Relaxed structures: YPt6B2

One point defect at a time was put into YPt6B2: B vacancy; Y vacancy. The perfect cell has 54 atoms. Its lattice was held, and the atoms relaxed.

YPt6B2 (P6/mmm), relaxed in PBEsol:
{"group": "P6/mmm", "cell": {"a": 5.514, "c": 5.498}, "sites": [["B", "2d", "1/3", "2/3", 0.5], ["Pt", "6i", 0, 0.5, 0.2443], ["Y", "1a", 0, 0, 0]]}

A neutral B vacancy in YPt6B2 (P6/mmm), 54-atom cell, relaxed in r2SCAN:
{"group": "P-62m", "cell": {"a": 9.609, "c": 11.044}, "sites": [["B", "1a", 0, 0, 0], ["B", "2c", "1/3", "2/3", 0], ["B", "2d", "1/3", "2/3", 0.5], ["B", "3f", 0, 0.6665, 0], ["B", "3g", 0, 0.677, 0.5], ["Pt", "6i", 0, 0.8334, 0.1276], ["Pt", "6i", 0, 0.8391, 0.3735], ["Pt", "12l", 0.1665, 0.6663, 0.1279], ["Pt", "12l", 0.1666, 0.669, 0.3731], ["Y", "6i", 0, 0.3308, 0.2529]]}

A neutral B vacancy in YPt6B2 (P6/mmm), 54-atom cell, relaxed in PBEsol:
{"group": "P-62m", "cell": {"a": 9.551, "c": 10.995}, "sites": [["B", "1a", 0, 0, 0], ["B", "2c", "1/3", "2/3", 0], ["B", "2d", "1/3", "2/3", 0.5], ["B", "3f", 0, 0.6666, 0], ["B", "3g", 0, 0.6765, 0.5], ["Pt", "6i", 0, 0.8334, 0.1282], ["Pt", "6i", 0, 0.8391, 0.3735], ["Pt", "12l", 0.1665, 0.6663, 0.1283], ["Pt", "12l", 0.1666, 0.6689, 0.3726], ["Y", "6i", 0, 0.3308, 0.2531]]}

A neutral Y vacancy in YPt6B2 (P6/mmm), 54-atom cell, relaxed in r2SCAN:
{"group": "P6/mmm", "cell": {"a": 9.609, "c": 11.044}, "sites": [["B", "12n", 0, 0.332, 0.2486], ["Pt", "6i", 0, 0.5, 0.1222], ["Pt", "6i", 0, 0.5, 0.3768], ["Pt", "12o", 0.1665, 0.333, 0.377], ["Pt", "12o", 0.1677, 0.3354, 0.1209], ["Y", "1b", 0, 0, 0.5], ["Y", "2c", "1/3", "2/3", 0], ["Y", "2d", "1/3", "2/3", 0.5]]}

A neutral Y vacancy in YPt6B2 (P6/mmm), 54-atom cell, relaxed in PBEsol:
{"group": "P6/mmm", "cell": {"a": 9.551, "c": 10.995}, "sites": [["B", "12n", 0, 0.332, 0.2486], ["Pt", "6i", 0, 0.5, 0.1218], ["Pt", "6i", 0, 0.5, 0.3773], ["Pt", "12o", 0.1665, 0.333, 0.3775], ["Pt", "12o", 0.1676, 0.3353, 0.1205], ["Y", "1b", 0, 0, 0.5], ["Y", "2c", "1/3", "2/3", 0], ["Y", "2d", "1/3", "2/3", 0.5]]}
